Relaxed point defects in NaKSiPtTe4 (I4/mcm)

Each is one defect in a periodic cell, named by the atoms that it adds and removes. Nearby atoms may have rearranged, and its site needn't be the most stable one. Unless it was free, the lattice is the bulk crystal's, which may come from another functional.

Pt in place of one Si atom (K8Na8Pt9Si7Te32, charge -1, atomic moments summing to 0.7 μB), loosely relaxed in r2SCAN+rVV10:
64
Lattice="-8.0482 -8.0482 0 8.0482 -8.0482 0 0 0 14.514" pbc="T T T"
K -0.052 -15.962 0.029
Pt 4.04 -8.017 0.015
Te -1.321 -13.098 1.791
Te 1.281 -10.798 1.794
Te -2.744 -9.33 1.915
Te -5.328 -6.707 1.872
Te 2.743 -6.738 1.922
Te -1.295 -5.324 1.895
Te 1.276 -2.707 1.937
Te 5.356 -9.297 1.951
Pt 0.407 -12.469 3.609
Na 3.759 -12.073 3.638
Na -3.962 -12.034 3.61
Na -0.043 -8.389 3.613
Si -4.033 -8.009 3.602
Si -0.008 -4.045 3.633
Na -0.006 -15.756 3.657
Si 4.03 -8.024 3.658
Te -1.183 -11.106 5.249
Te 2.715 -9.367 5.324
Te -5.314 -9.345 5.299
Te -2.688 -6.778 5.331
Te -1.306 -2.714 5.317
Te 5.319 -6.751 5.394
Te 1.278 -5.341 5.369
Te 1.492 -13.457 5.698
K -4.014 -12.059 7.24
K -0.043 -8.185 7.208
Pt -3.99 -8.074 7.236
Pt 4.015 -8.082 7.268
K -3.917 -3.997 7.31
Pt -0.007 -4.009 7.258
K -0.006 -0.034 7.284
Pt -0.014 -12.125 7.362
Te -5.326 -9.342 9.143
Te -1.38 -10.751 9.192
Te 2.705 -9.37 9.172
Te -2.703 -6.753 9.173
Te 5.307 -6.765 9.188
Te 1.297 -5.319 9.186
Te -1.286 -2.697 9.178
Te 1.314 -13.389 9.297
Na -0.005 -16.05 10.914
Na -4.032 -12.051 10.87
Na 4.006 -12.072 10.9
Si -0.032 -12.02 10.879
Si -4.026 -8.053 10.872
Na -0.018 -8.067 10.859
Si 4 -8.061 10.896
Si 0.011 -3.995 10.892
Te -1.379 -13.336 12.524
Te 1.329 -10.683 12.49
Te -2.717 -9.349 12.581
Te 5.333 -9.323 12.62
Te -5.334 -6.734 12.571
Te 2.708 -6.731 12.597
Te -1.308 -5.312 12.575
Te 1.278 -2.674 12.618
Pt -0.076 -11.925 14.364
K 4.036 -12.026 14.501
Pt -4.028 -8.04 14.49
K -0.007 -8.048 14.506
Pt -0.011 -4.006 14.511
K 3.961 -3.971 14.491
